Relaxed structures: Im-3m Na(110) on Pm-3m YZn(110)

6 cells of Na(110) on 4 of YZn(110), with [1-1-1] along [001]; the film is strained by −1.9% and −1.9% in the plane and +1.8% along its normal. The learned potential PET-MAD placed the film on the substrate, for up to three pairs of terminations. DFT then relaxed up to 6 Å on each side of the interface, with the rest of the substrate held and the rest of the film rigid, and the same atoms of each slab alone.

The interface (Na24Y20Zn20), relaxed in r2SCAN+rVV10:
64
Lattice="7.1059 0 0 0 10.0492 0 0 0 35.84" pbc="T T F"
Y 3.55 5.019 7.017
Y 7.103 5.019 7.017
Y 3.55 10.044 7.017
Y 7.103 10.044 7.017
Zn 1.774 2.506 7.071
Zn 5.327 2.506 7.071
Zn 1.774 7.53 7.071
Zn 5.327 7.53 7.071
Zn 1.78 -0.001 9.462
Zn 5.333 -0.001 9.462
Y 0.004 2.509 9.512
Y 3.556 2.509 9.512
Zn 1.78 5.024 9.462
Zn 5.333 5.024 9.462
Y 0.004 7.534 9.512
Y 3.556 7.534 9.512
Y 0 0 12.003
Y 3.553 0 12.003
Zn 1.776 2.512 12.003
Zn 5.329 2.512 12.003
Y 0 5.025 12.003
Y 3.553 5.025 12.003
Zn 1.776 7.537 12.003
Zn 5.329 7.537 12.003
Zn 1.782 0.016 14.497
Zn 5.332 0.016 14.497
Y 0 2.518 14.53
Y 3.553 2.521 14.532
Zn 1.769 5.025 14.497
Zn 5.324 5.025 14.497
Y 3.552 7.543 14.545
Y 7.104 7.545 14.548
Y 0.023 0.023 16.969
Zn 1.8 2.522 16.983
Zn 5.3 2.523 16.984
Y 7.077 5.019 16.971
Y 3.524 5.056 16.968
Y 3.576 10.037 16.97
Zn 1.733 7.546 17.057
Zn 5.369 7.547 17.059
Na 3.533 2.536 19.617
Na 7.087 2.525 19.62
Na 1.386 5.978 19.998
Na 4.941 5.963 20.01
Na 5.66 9.146 20
Na 2.104 9.157 20.007
Na 1.026 0.876 22.838
Na 4.579 0.875 22.829
Na 2.404 4.176 22.825
Na 5.958 4.17 22.835
Na 3.483 7.553 22.958
Na 7.035 7.552 22.957
Na 3.439 2.496 25.807
Na 6.992 2.496 25.807
Na 1.07 5.846 25.807
Na 4.623 5.846 25.807
Na 2.255 9.196 25.807
Na 5.808 9.196 25.807
Na 1.071 0.826 28.815
Na 4.624 0.826 28.815
Na 2.255 4.175 28.815
Na 5.808 4.175 28.815
Na 3.439 7.525 28.815
Na 6.992 7.525 28.815

The strained slab of Im-3m Na(110) alone (Na24), relaxed in r2SCAN+rVV10:
24
Lattice="7.1059 0 0 0 10.0492 0 0 0 22.4" pbc="T T F"
Na 3.413 2.51 6.736
Na 6.965 2.51 6.736
Na 1.044 5.859 6.736
Na 4.597 5.859 6.736
Na 2.228 9.209 6.736
Na 5.781 9.209 6.736
Na 1.044 0.834 9.682
Na 4.597 0.834 9.682
Na 2.228 4.184 9.682
Na 5.781 4.184 9.682
Na 3.412 7.534 9.682
Na 6.965 7.534 9.682
Na 3.413 2.508 12.657
Na 6.966 2.508 12.657
Na 1.044 5.858 12.657
Na 4.597 5.858 12.657
Na 2.228 9.207 12.657
Na 5.781 9.207 12.657
Na 1.044 0.837 15.664
Na 4.597 0.837 15.664
Na 2.228 4.187 15.664
Na 5.782 4.187 15.664
Na 3.413 7.537 15.664
Na 6.966 7.537 15.664
